Relaxed structures from a DFT study of Y in place of Al paired with O in place of N at the 180° domain wall on (10-10) in wurtzite AlN

They can include metastable forms and reference structures, such as a clean host or a free molecule. Learned potentials proposed many of the starting structures, and made any amorphous part.

The defect with the wall at one place (Al107N107OY, charge +1), relaxed in r2SCAN+rVV10:
216
Lattice="9.9454 0 0 0 9.3111 0 -0.0006 1.5534 24.2525" pbc="T T T"
N 2.711 2.242 0.946
N 2.711 8.45 0.947
Al 4.631 2.242 0.956
N 7.683 2.243 0.951
Al 9.602 2.242 0.962
N 2.712 5.346 0.951
Al 4.631 5.346 0.96
N 7.68 5.346 0.958
Al 9.599 5.346 0.975
N 7.683 8.45 0.951
Al 4.631 8.45 0.956
Al 9.602 8.451 0.963
N 0.242 0.691 1.822
Al 2.128 0.691 1.808
N 5.213 0.691 1.818
Al 7.099 0.691 1.81
N 0.242 3.792 1.825
Al 2.128 3.793 1.81
N 5.213 3.793 1.82
Al 7.098 3.793 1.813
N 0.242 6.901 1.825
Al 2.128 6.899 1.81
N 5.213 6.899 1.82
Al 7.098 6.899 1.813
N 2.719 0.691 3.605
Al 4.614 0.691 3.611
N 7.691 0.691 3.607
Al 9.586 0.691 3.613
N 2.719 3.794 3.607
Al 4.613 3.794 3.612
N 7.691 3.793 3.609
Al 9.586 3.793 3.615
N 2.719 6.899 3.606
Al 4.613 6.899 3.612
N 7.691 6.899 3.608
Al 9.586 6.899 3.614
N 0.232 2.242 4.5
Al 2.127 2.242 4.489
N 5.204 2.242 4.499
Al 7.099 2.242 4.49
N 0.231 5.346 4.497
Al 2.126 5.346 4.487
N 5.204 5.346 4.497
Al 7.099 5.346 4.488
N 0.232 8.451 4.498
Al 2.127 8.451 4.487
N 5.204 8.451 4.498
Al 7.099 8.451 4.488
N 2.723 2.242 6.286
Al 4.609 2.242 6.291
N 7.695 2.242 6.287
Al 9.581 2.242 6.29
N 2.723 5.346 6.284
Al 4.609 5.346 6.289
N 7.695 5.346 6.285
Al 9.581 5.346 6.286
N 2.723 8.451 6.285
Al 4.609 8.451 6.289
N 7.695 8.451 6.285
Al 9.581 8.45 6.287
Al 2.139 0.69 7.142
Al 7.108 0.69 7.143
N 0.219 3.796 7.15
Al 2.139 3.795 7.142
Al 7.108 3.795 7.142
N 0.222 6.898 7.145
Al 2.141 6.898 7.14
Al 7.106 6.898 7.139
N 0.219 0.69 7.15
N 5.189 0.691 7.156
N 5.189 3.795 7.155
N 5.187 6.898 7.152
Al 0.313 0.688 9.015
N 2.232 0.69 9.029
Al 5.286 0.69 9.024
N 7.204 0.689 9.027
Al 0.313 3.798 9.014
N 2.232 3.796 9.028
Al 5.286 3.795 9.024
N 7.205 3.796 9.026
Al 0.315 6.898 9.007
N 2.233 6.898 9.027
Al 5.285 6.898 9.02
N 7.202 6.898 9.02
Al 2.819 2.243 9.874
N 4.704 2.243 9.899
Al 7.786 2.243 9.869
N 9.673 2.243 9.879
Al 2.818 5.348 9.878
N 4.702 5.348 9.898
Al 7.786 5.351 9.869
N 9.674 5.353 9.882
Al 2.818 8.449 9.878
N 4.702 8.449 9.898
Al 7.786 8.445 9.87
N 9.674 8.443 9.883
Al 0.336 2.243 11.645
N 2.227 2.243 11.685
Al 5.303 2.243 11.681
N 7.2 2.243 11.682
N 2.228 5.349 11.692
Al 0.337 5.366 11.652
Al 5.302 5.353 11.679
N 7.196 5.355 11.676
Al 0.337 8.431 11.652
N 2.228 8.448 11.692
Al 5.302 8.444 11.679
N 7.196 8.441 11.676
Al 7.784 3.806 12.539
N 9.684 3.808 12.522
Al 7.784 9.991 12.539
N 9.684 9.988 12.522
Al 2.82 3.793 12.565
N 4.713 3.797 12.58
Al 2.818 6.898 12.582
N 4.716 6.898 12.59
Al 7.786 6.898 12.571
N 9.689 6.898 12.59
Al 2.82 10.004 12.565
N 4.713 9.999 12.58
N 7.213 3.822 14.345
Al 0.343 3.86 14.255
Al 0.343 9.937 14.255
N 7.213 9.974 14.345
N 2.218 3.771 14.387
Al 5.317 3.822 14.354
Al 0.335 6.898 14.378
N 2.226 6.898 14.386
Al 5.309 6.898 14.375
N 7.215 6.898 14.376
N 2.218 10.026 14.387
Al 5.317 9.975 14.354
O 9.565 2.243 14.909
Al 7.661 2.243 15.186
Al 2.924 2.243 15.264
N 4.814 2.243 15.255
Al 2.821 5.346 15.285
N 4.717 5.346 15.274
N 9.703 5.311 15.287
Al 7.793 5.353 15.279
Al 7.792 8.444 15.279
Al 2.821 8.451 15.285
N 4.717 8.451 15.274
N 9.703 8.485 15.287
Y 0.267 2.243 17.01
N 7.335 2.243 17.043
N 2.459 2.243 17.068
Al 5.343 2.243 17.082
N 2.252 5.339 17.079
Al 0.354 5.386 17.109
Al 5.318 5.362 17.072
N 7.203 5.365 17.058
Al 0.354 8.411 17.109
Al 5.318 8.435 17.072
N 7.203 8.432 17.058
N 2.252 8.458 17.079
Al 2.902 3.809 17.995
N 4.797 3.805 17.981
Al 7.765 3.854 18.017
Al 2.833 6.899 17.988
N 4.724 6.899 17.975
Al 7.806 6.899 17.98
N 9.701 6.899 17.984
Al 7.765 9.943 18.017
Al 2.902 9.988 17.995
N 4.797 9.993 17.981
N 9.63 3.977 18.1
N 9.63 9.82 18.1
Al 0.345 3.834 19.836
N 2.25 3.798 19.763
Al 5.32 3.799 19.802
N 7.205 3.797 19.796
Al 0.336 6.899 19.798
N 2.237 6.899 19.768
Al 5.317 6.899 19.779
N 7.218 6.899 19.766
Al 0.345 9.964 19.836
N 2.25 9.999 19.763
Al 5.32 9.999 19.802
N 7.205 10.001 19.797
Al 2.83 2.243 20.669
N 4.722 2.243 20.668
Al 7.81 2.243 20.677
N 9.709 2.243 20.669
Al 2.832 5.353 20.674
N 4.724 5.352 20.669
Al 7.808 5.353 20.685
N 9.699 5.369 20.716
Al 2.832 8.445 20.674
N 4.725 8.445 20.669
Al 7.808 8.444 20.685
N 9.699 8.429 20.716
Al 0.343 2.244 22.484
N 2.229 2.244 22.453
Al 5.316 2.244 22.475
N 7.204 2.244 22.459
N 2.232 5.348 22.459
Al 5.314 5.35 22.477
Al 0.345 5.356 22.504
N 7.199 5.351 22.465
Al 0.345 8.443 22.504
Al 5.314 8.449 22.477
N 7.199 8.448 22.465
N 2.232 8.45 22.459
Al 2.813 3.795 23.327
N 4.731 3.795 23.327
Al 7.784 3.797 23.332
N 9.704 3.794 23.336
Al 2.815 6.899 23.332
N 4.731 6.899 23.332
Al 7.785 6.899 23.34
Al 2.813 10.004 23.327
N 4.731 10.003 23.327
Al 7.784 10.002 23.332
N 9.704 10.004 23.336
N 9.705 6.899 23.358

The defect with the wall at one place (Al107N107OY, charge +1), relaxed in r2SCAN+rVV10:
216
Lattice="9.9454 0 0 0 9.3111 0 -0.0006 1.5534 24.2525" pbc="T T T"
N 2.738 2.241 0.928
Al 4.655 2.241 0.928
N 7.707 2.241 0.934
Al 9.625 2.241 0.915
N 2.735 5.343 0.934
Al 4.654 5.344 0.932
N 7.708 5.343 0.937
Al 9.627 5.341 0.923
N 2.735 8.45 0.934
Al 4.654 8.449 0.932
N 7.708 8.45 0.936
Al 9.627 8.451 0.922
N 0.266 0.696 1.79
Al 2.154 0.694 1.777
N 5.237 0.69 1.806
Al 7.122 0.69 1.786
N 0.266 3.786 1.79
Al 2.154 3.788 1.777
N 5.237 3.792 1.806
Al 7.122 3.791 1.786
N 0.267 6.896 1.786
Al 2.153 6.896 1.777
N 5.236 6.896 1.807
Al 7.121 6.896 1.782
N 2.744 0.698 3.584
Al 4.638 0.695 3.587
N 7.711 0.691 3.6
Al 9.603 0.708 3.56
N 2.744 3.784 3.584
Al 4.638 3.786 3.587
N 7.711 3.791 3.6
Al 9.603 3.773 3.56
N 2.74 6.897 3.59
Al 4.636 6.897 3.589
N 7.713 6.897 3.593
Al 9.604 6.897 3.552
N 0.255 5.331 4.429
Al 2.155 5.333 4.447
N 0.255 8.462 4.43
Al 2.155 8.46 4.447
N 0.25 2.241 4.498
Al 2.154 2.241 4.479
N 5.224 2.241 4.497
Al 7.121 2.241 4.49
N 5.227 5.342 4.488
Al 7.12 5.347 4.473
Al 7.12 8.447 4.473
N 5.227 8.451 4.488
Al 9.596 5.28 6.163
Al 9.596 8.513 6.163
N 2.724 2.241 6.283
Al 4.631 2.241 6.283
N 7.714 2.241 6.294
Al 9.605 2.241 6.286
N 2.727 5.317 6.253
Al 4.622 5.318 6.261
N 7.721 5.369 6.295
N 7.721 8.425 6.295
N 2.727 8.476 6.253
Al 4.622 8.476 6.261
O 0.375 6.896 6.817
Al 2.279 6.897 7.094
N 0.236 0.654 7.195
Al 2.147 0.696 7.187
N 5.223 0.688 7.182
Al 7.119 0.689 7.193
N 0.236 3.828 7.195
Al 2.147 3.786 7.187
N 5.223 3.794 7.182
Al 7.119 3.794 7.193
N 5.125 6.897 7.163
Al 7.015 6.897 7.171
Y 9.672 6.897 8.919
N 2.736 0.708 8.965
Al 4.621 0.705 8.98
N 7.687 0.682 8.986
Al 9.585 0.729 9.017
N 2.736 3.775 8.965
Al 4.621 3.777 8.979
N 7.687 3.801 8.986
Al 9.585 3.754 9.017
N 2.604 6.897 8.951
Al 4.596 6.897 8.99
N 7.479 6.897 8.976
N 0.238 2.241 9.892
Al 2.133 2.241 9.888
N 5.216 2.241 9.883
Al 7.106 2.241 9.896
Al 2.174 5.286 9.925
N 5.142 5.335 9.889
Al 7.036 5.331 9.902
Al 2.174 8.507 9.925
N 5.142 8.458 9.889
Al 7.036 8.463 9.902
N 0.309 5.163 10.008
N 0.309 8.631 10.008
N 2.721 2.242 11.674
Al 4.622 2.241 11.686
N 7.702 2.242 11.676
Al 9.603 2.242 11.706
N 2.734 5.344 11.704
Al 4.619 5.342 11.71
N 7.689 5.342 11.671
Al 9.594 5.306 11.744
N 2.734 8.45 11.704
Al 4.619 8.452 11.71
N 7.689 8.452 11.671
Al 9.594 8.488 11.744
N 0.24 3.772 12.625
Al 2.131 3.787 12.593
N 5.215 3.788 12.577
Al 7.107 3.788 12.582
N 0.23 6.897 12.577
Al 2.129 6.897 12.585
N 5.218 6.897 12.576
Al 7.109 6.897 12.577
N 0.24 10.023 12.625
Al 2.131 10.007 12.593
N 5.215 10.006 12.577
Al 7.107 10.006 12.582
N 2.74 3.79 14.373
Al 4.625 3.791 14.386
N 7.707 3.793 14.367
Al 9.594 3.785 14.412
N 2.735 6.897 14.368
Al 4.623 6.897 14.383
N 7.71 6.897 14.361
Al 9.596 6.897 14.392
N 2.74 10.005 14.373
Al 4.625 10.003 14.385
N 7.707 10.002 14.367
Al 9.594 10.009 14.412
Al 2.154 2.242 15.248
N 5.208 2.242 15.241
Al 7.124 2.242 15.24
N 0.235 5.347 15.244
Al 2.155 5.344 15.24
N 5.208 5.346 15.236
Al 7.126 5.346 15.235
N 0.235 8.448 15.244
N 5.208 8.449 15.235
Al 7.126 8.448 15.235
Al 2.155 8.45 15.24
N 0.234 2.242 15.266
Al 0.34 2.242 17.136
N 2.26 2.242 17.119
Al 5.308 2.242 17.12
N 7.228 2.242 17.111
Al 0.338 5.347 17.123
N 2.257 5.346 17.111
Al 5.309 5.346 17.117
N 7.229 5.346 17.107
Al 0.338 8.449 17.123
N 2.257 8.45 17.111
Al 5.309 8.449 17.117
N 7.229 8.449 17.107
Al 2.841 3.795 17.973
N 4.727 3.795 17.98
Al 7.811 3.795 17.97
N 9.698 3.796 17.985
Al 2.84 6.898 17.971
N 4.726 6.898 17.979
Al 7.812 6.898 17.969
N 9.698 6.898 17.982
Al 2.841 10 17.974
N 4.727 10 17.98
Al 7.812 10 17.97
N 9.698 9.999 17.985
Al 0.353 3.795 19.775
N 2.248 3.795 19.769
Al 5.326 3.795 19.773
N 7.221 3.795 19.767
Al 0.353 6.898 19.773
N 2.248 6.898 19.767
Al 5.326 6.898 19.771
N 7.221 6.898 19.766
Al 0.353 10 19.775
N 2.248 10 19.769
Al 5.326 10.001 19.773
N 7.221 10.001 19.767
Al 2.841 2.242 20.649
Al 7.813 2.242 20.648
Al 2.841 5.347 20.649
Al 7.813 5.347 20.648
Al 7.813 8.449 20.649
N 4.736 2.242 20.658
N 9.708 2.242 20.657
N 4.736 5.347 20.658
N 9.708 5.347 20.658
Al 2.841 8.449 20.65
N 4.736 8.449 20.66
N 9.708 8.449 20.66
Al 0.358 2.242 22.447
N 2.245 2.242 22.446
Al 5.331 2.242 22.449
N 7.216 2.242 22.445
Al 0.358 5.346 22.447
N 2.245 5.347 22.446
Al 5.331 5.347 22.45
N 7.216 5.347 22.445
N 2.245 8.45 22.448
N 7.216 8.45 22.447
Al 0.358 8.449 22.45
Al 5.331 8.45 22.451
Al 2.833 3.794 23.299
N 4.752 3.794 23.313
Al 7.798 3.794 23.3
N 9.718 3.794 23.305
Al 2.831 6.897 23.303
N 4.75 6.898 23.316
Al 7.801 6.897 23.303
N 9.72 6.897 23.311
Al 2.831 10.002 23.303
N 4.75 10.002 23.316
Al 7.801 10.002 23.302
N 9.72 10.003 23.31

The defect with the wall at one place (Al107N107OY, charge +1), relaxed in r2SCAN+rVV10:
216
Lattice="9.9454 0 0 0 9.3111 0 -0.0006 1.5534 24.2525" pbc="T T T"
N 2.716 2.242 0.938
Al 4.635 2.242 0.937
N 7.688 2.242 0.936
Al 9.607 2.242 0.933
N 2.717 5.346 0.938
Al 4.635 5.346 0.937
N 7.688 5.347 0.936
Al 9.607 5.347 0.933
N 2.716 8.45 0.94
Al 4.635 8.45 0.939
N 7.688 8.45 0.938
Al 9.607 8.449 0.937
N 0.246 0.692 1.802
Al 2.132 0.692 1.789
N 5.218 0.691 1.808
Al 7.104 0.691 1.788
N 0.247 3.794 1.797
Al 2.133 3.794 1.788
N 5.218 3.794 1.805
Al 7.103 3.794 1.784
N 0.246 6.897 1.803
Al 2.132 6.897 1.789
N 5.218 6.898 1.808
Al 7.104 6.898 1.788
N 2.723 0.693 3.596
Al 4.618 0.692 3.592
N 7.696 0.692 3.593
Al 9.591 0.694 3.584
N 2.724 3.795 3.594
Al 4.617 3.794 3.589
N 7.695 3.795 3.587
Al 9.589 3.794 3.576
N 2.723 6.896 3.596
Al 4.618 6.897 3.592
N 7.696 6.897 3.593
Al 9.591 6.894 3.584
N 0.237 2.25 4.474
Al 2.132 2.246 4.471
N 5.206 2.244 4.487
Al 7.1 2.246 4.463
N 0.237 5.339 4.474
Al 2.132 5.343 4.471
N 5.206 5.344 4.487
Al 7.1 5.343 4.463
N 5.209 8.45 4.485
N 0.236 8.45 4.47
Al 2.131 8.45 4.463
Al 7.103 8.45 4.463
Al 9.581 2.259 6.249
Al 9.581 5.33 6.249
Al 9.582 8.45 6.243
N 2.726 2.249 6.282
N 7.698 2.249 6.266
Al 4.613 2.251 6.274
N 2.726 5.34 6.282
Al 4.613 5.338 6.274
N 7.697 5.34 6.266
N 2.732 8.45 6.27
Al 4.617 8.45 6.269
N 7.697 8.45 6.274
N 0.234 0.702 7.087
Al 2.158 0.688 7.119
N 5.187 0.694 7.141
Al 7.105 0.701 7.109
Al 2.137 3.795 7.147
Al 7.114 3.795 7.137
N 0.234 6.887 7.087
Al 2.158 6.901 7.119
N 5.187 6.895 7.141
Al 7.105 6.888 7.109
N 0.212 3.795 7.161
N 5.195 3.795 7.155
Al 0.299 0.758 8.909
Al 0.299 6.832 8.909
N 2.198 0.667 9.036
Al 5.298 0.718 9.006
N 7.214 0.721 8.996
Al 0.307 3.795 9.036
N 2.219 3.795 9.039
Al 5.286 3.795 9.026
N 7.217 3.795 9.024
N 2.198 6.922 9.036
Al 5.298 6.872 9.006
N 7.214 6.869 8.996
O 9.535 8.45 9.515
Al 7.656 8.45 9.805
Al 2.807 2.24 9.901
N 4.696 2.241 9.898
N 9.68 2.212 9.919
Al 7.781 2.253 9.901
N 4.696 5.348 9.898
Al 7.781 5.337 9.901
Al 2.807 5.35 9.901
N 9.68 5.378 9.919
Al 2.905 8.45 9.876
N 4.788 8.45 9.876
Y 0.264 8.451 11.626
N 2.242 2.235 11.703
Al 0.348 2.282 11.74
Al 5.309 2.258 11.7
N 7.192 2.261 11.684
Al 0.348 5.308 11.74
Al 5.309 5.332 11.7
N 7.192 5.329 11.684
N 2.242 5.355 11.703
N 2.451 8.45 11.693
Al 5.332 8.45 11.706
N 7.322 8.45 11.665
Al 2.823 3.795 12.61
N 4.714 3.795 12.598
Al 7.795 3.795 12.605
N 9.692 3.795 12.61
Al 7.755 6.842 12.639
Al 2.892 6.885 12.618
N 4.788 6.889 12.604
Al 2.892 10.016 12.618
N 4.788 10.012 12.604
Al 7.755 10.059 12.639
N 9.623 0.868 12.722
N 9.623 6.722 12.722
Al 0.332 3.795 14.422
N 2.231 3.795 14.393
Al 5.312 3.795 14.401
N 7.211 3.795 14.391
N 2.244 6.896 14.388
Al 5.316 6.896 14.423
N 7.199 6.898 14.419
N 2.244 10.006 14.388
Al 5.316 10.006 14.423
N 7.199 10.003 14.419
Al 0.341 6.862 14.458
Al 0.341 10.04 14.458
Al 2.824 2.249 15.303
N 4.719 2.248 15.293
Al 7.799 2.249 15.313
N 9.694 2.264 15.338
Al 2.824 5.342 15.303
N 4.719 5.342 15.293
Al 7.799 5.341 15.313
N 9.694 5.327 15.338
Al 2.823 8.451 15.299
N 4.717 8.451 15.292
Al 7.802 8.451 15.306
N 9.704 8.451 15.293
N 2.237 2.245 17.088
Al 5.308 2.246 17.093
N 7.204 2.246 17.091
Al 0.34 2.252 17.119
Al 0.34 5.339 17.119
N 2.237 5.346 17.088
Al 5.308 5.345 17.094
N 7.204 5.344 17.091
Al 0.338 8.451 17.1
N 2.234 8.451 17.082
Al 5.311 8.451 17.091
N 7.209 8.451 17.087
Al 2.826 3.795 17.988
N 4.72 3.795 17.981
Al 7.795 3.795 17.992
N 9.691 3.795 18.005
Al 2.825 6.9 17.983
N 4.721 6.899 17.976
Al 7.796 6.898 17.986
N 9.693 6.9 17.985
Al 2.825 10.002 17.983
N 4.721 10.002 17.976
Al 7.796 10.004 17.985
N 9.693 10.002 17.985
Al 0.337 3.795 19.79
N 2.234 3.795 19.774
Al 5.308 3.795 19.776
N 7.204 3.795 19.776
Al 0.336 6.9 19.779
N 2.234 6.9 19.769
Al 5.308 6.899 19.773
N 7.206 6.899 19.771
Al 0.336 10.002 19.779
N 2.234 10.003 19.769
Al 5.308 10.003 19.773
N 7.206 10.003 19.77
Al 2.827 2.243 20.66
N 4.72 2.243 20.662
Al 7.798 2.243 20.661
N 9.693 2.241 20.668
Al 2.827 5.348 20.659
N 4.72 5.348 20.662
Al 7.799 5.348 20.66
N 9.693 5.35 20.667
Al 2.827 8.451 20.658
N 4.72 8.451 20.66
Al 7.798 8.451 20.659
N 9.693 8.451 20.665
N 2.228 8.452 22.449
N 7.199 8.452 22.449
Al 0.341 2.242 22.461
N 2.228 2.243 22.451
Al 5.313 2.243 22.458
N 7.199 2.243 22.451
Al 0.341 5.349 22.46
N 2.228 5.348 22.45
Al 5.313 5.348 22.457
N 7.199 5.348 22.45
Al 0.341 8.452 22.459
Al 5.313 8.451 22.457
Al 2.812 3.796 23.311
N 4.731 3.796 23.317
Al 7.784 3.796 23.309
N 9.703 3.795 23.316
Al 2.813 6.9 23.311
N 4.731 6.9 23.318
Al 7.784 6.9 23.309
N 9.703 6.9 23.317
Al 2.812 10.003 23.312
N 4.731 10.003 23.319
Al 7.784 10.003 23.311
N 9.703 10.002 23.319

The defect with the wall at one place (Al107N107OY, charge +1), relaxed in r2SCAN+rVV10:
216
Lattice="9.9454 0 0 0 9.3111 0 -0.0006 1.5534 24.2525" pbc="T T T"
N 2.724 2.242 0.936
Al 4.642 2.242 0.936
N 7.696 2.242 0.94
Al 9.614 2.242 0.931
N 2.724 5.346 0.937
Al 4.642 5.346 0.936
N 7.696 5.346 0.94
Al 9.614 5.346 0.931
N 2.724 8.449 0.939
Al 4.642 8.449 0.937
N 7.696 8.449 0.942
Al 9.614 8.449 0.935
N 0.256 0.691 1.799
Al 2.143 0.691 1.788
N 5.228 0.69 1.807
Al 7.114 0.691 1.792
N 0.257 3.794 1.794
Al 2.143 3.794 1.785
N 5.228 3.794 1.805
Al 7.113 3.794 1.79
N 0.256 6.896 1.8
Al 2.143 6.897 1.788
N 5.228 6.897 1.807
Al 7.114 6.897 1.792
N 2.739 0.692 3.592
Al 4.633 0.691 3.591
N 7.711 0.692 3.597
Al 9.605 0.694 3.579
N 2.741 3.794 3.587
Al 4.634 3.794 3.59
N 7.709 3.794 3.595
Al 9.603 3.794 3.57
N 2.739 6.896 3.592
Al 4.633 6.896 3.591
N 7.711 6.896 3.597
Al 9.605 6.894 3.58
Al 2.154 2.247 4.468
N 5.226 2.243 4.489
Al 7.121 2.244 4.476
N 0.255 2.251 4.468
N 0.255 5.337 4.468
Al 2.154 5.341 4.468
N 5.226 5.345 4.489
Al 7.121 5.344 4.477
N 0.257 8.45 4.462
Al 2.154 8.45 4.465
N 5.227 8.45 4.488
Al 7.123 8.45 4.472
Al 9.608 2.264 6.237
Al 9.608 5.324 6.238
Al 9.613 8.45 6.229
Al 4.642 2.248 6.271
N 7.713 2.246 6.284
N 2.746 2.251 6.27
N 2.746 5.337 6.271
Al 4.642 5.341 6.271
N 7.713 5.343 6.284
N 2.745 8.45 6.271
Al 4.643 8.45 6.269
N 7.718 8.45 6.279
N 0.264 0.708 7.101
Al 2.162 0.699 7.13
N 0.264 6.881 7.101
Al 2.162 6.89 7.13
N 5.232 0.69 7.176
Al 7.121 0.69 7.152
N 0.25 3.794 7.184
Al 2.15 3.794 7.163
N 5.226 3.794 7.182
Al 7.12 3.794 7.173
N 5.232 6.899 7.176
Al 7.121 6.898 7.152
Al 9.609 0.759 8.834
Al 9.609 6.83 8.834
N 2.749 0.706 8.938
N 2.749 6.883 8.938
Al 4.639 0.706 8.96
N 7.743 0.678 8.974
N 2.73 3.794 8.971
Al 4.624 3.794 8.969
N 7.723 3.794 8.979
Al 9.607 3.794 8.982
Al 4.639 6.883 8.96
N 7.743 6.91 8.974
O 0.353 8.45 9.448
Al 2.168 2.241 9.844
N 5.204 2.243 9.837
Al 2.168 5.348 9.844
N 5.204 5.346 9.837
Al 2.294 8.45 9.786
Al 7.095 8.45 9.82
N 0.238 2.204 9.851
Al 7.124 2.246 9.851
Al 7.124 5.343 9.851
N 0.238 5.385 9.851
N 5.204 8.45 9.851
Y 0.001 8.45 11.615
N 2.287 8.45 11.634
N 2.248 2.243 11.718
Al 5.273 2.253 11.726
N 7.178 2.263 11.721
N 2.248 5.346 11.718
Al 5.273 5.336 11.726
N 7.178 5.326 11.721
Al 5.306 8.45 11.739
N 7.324 8.45 11.72
Al 0.332 2.284 11.76
Al 0.332 5.306 11.76
Al 2.816 3.795 12.609
N 4.694 3.795 12.603
Al 7.787 3.795 12.605
N 9.673 3.795 12.607
Al 2.822 6.908 12.582
N 4.724 6.902 12.599
Al 2.822 9.993 12.582
N 4.724 9.998 12.599
N 9.588 0.896 12.742
N 9.588 6.693 12.742
Al 7.722 6.816 12.67
Al 7.722 10.085 12.67
Al 0.31 3.795 14.426
N 2.207 3.795 14.39
Al 5.295 3.795 14.407
N 7.194 3.795 14.396
N 2.219 6.9 14.377
Al 5.271 6.896 14.426
N 7.157 6.894 14.437
N 2.219 10.001 14.377
Al 5.271 10.004 14.426
N 7.157 10.007 14.437
Al 0.321 6.862 14.463
Al 0.321 10.039 14.463
Al 2.799 2.247 15.295
N 4.694 2.25 15.293
Al 7.776 2.251 15.322
N 9.672 2.264 15.344
Al 2.799 5.343 15.295
N 4.694 5.34 15.293
Al 7.776 5.339 15.322
N 9.672 5.326 15.344
Al 2.793 8.45 15.295
N 4.686 8.45 15.296
Al 7.769 8.45 15.313
N 9.672 8.45 15.293
N 2.218 2.243 17.085
Al 5.288 2.245 17.094
N 7.183 2.247 17.099
Al 0.322 2.252 17.122
Al 0.322 5.338 17.122
N 2.218 5.347 17.085
Al 5.288 5.345 17.095
N 7.183 5.343 17.099
Al 0.315 8.45 17.101
N 2.211 8.45 17.08
Al 5.29 8.45 17.094
N 7.188 8.45 17.094
Al 2.809 3.795 17.985
N 4.703 3.795 17.982
Al 7.779 3.795 17.998
N 9.675 3.795 18.008
Al 2.807 6.9 17.981
N 4.703 6.899 17.978
Al 7.778 6.897 17.99
N 9.675 6.899 17.987
Al 2.807 10.001 17.981
N 4.703 10.002 17.978
Al 7.778 10.004 17.99
N 9.675 10.002 17.987
Al 0.326 3.795 19.791
N 2.224 3.795 19.773
Al 5.296 3.795 19.776
N 7.193 3.795 19.781
Al 0.324 6.9 19.779
N 2.222 6.899 19.769
Al 5.297 6.899 19.773
N 7.194 6.899 19.775
Al 0.324 10.001 19.779
N 2.222 10.002 19.769
Al 5.297 10.003 19.773
N 7.194 10.003 19.775
Al 2.818 2.242 20.658
N 4.711 2.242 20.663
Al 7.79 2.242 20.664
N 9.684 2.24 20.669
Al 2.819 5.348 20.658
N 4.711 5.348 20.662
Al 7.79 5.348 20.663
N 9.685 5.35 20.669
Al 2.818 8.451 20.657
N 4.712 8.451 20.661
Al 7.79 8.451 20.661
N 9.684 8.451 20.666
N 2.225 8.451 22.45
Al 0.339 2.242 22.46
N 2.225 2.243 22.451
Al 5.311 2.243 22.457
N 7.196 2.242 22.454
Al 0.339 5.348 22.459
N 2.225 5.348 22.451
Al 5.311 5.348 22.456
N 7.196 5.348 22.454
Al 0.339 8.451 22.458
Al 5.311 8.451 22.456
N 7.197 8.451 22.453
Al 2.814 3.795 23.31
N 4.732 3.795 23.317
Al 7.784 3.795 23.312
N 9.703 3.795 23.315
Al 2.814 6.9 23.31
N 4.732 6.899 23.317
Al 7.784 6.9 23.312
N 9.702 6.9 23.316
Al 2.813 10.002 23.312
N 4.732 10.002 23.318
Al 7.784 10.002 23.314
N 9.703 10.002 23.318
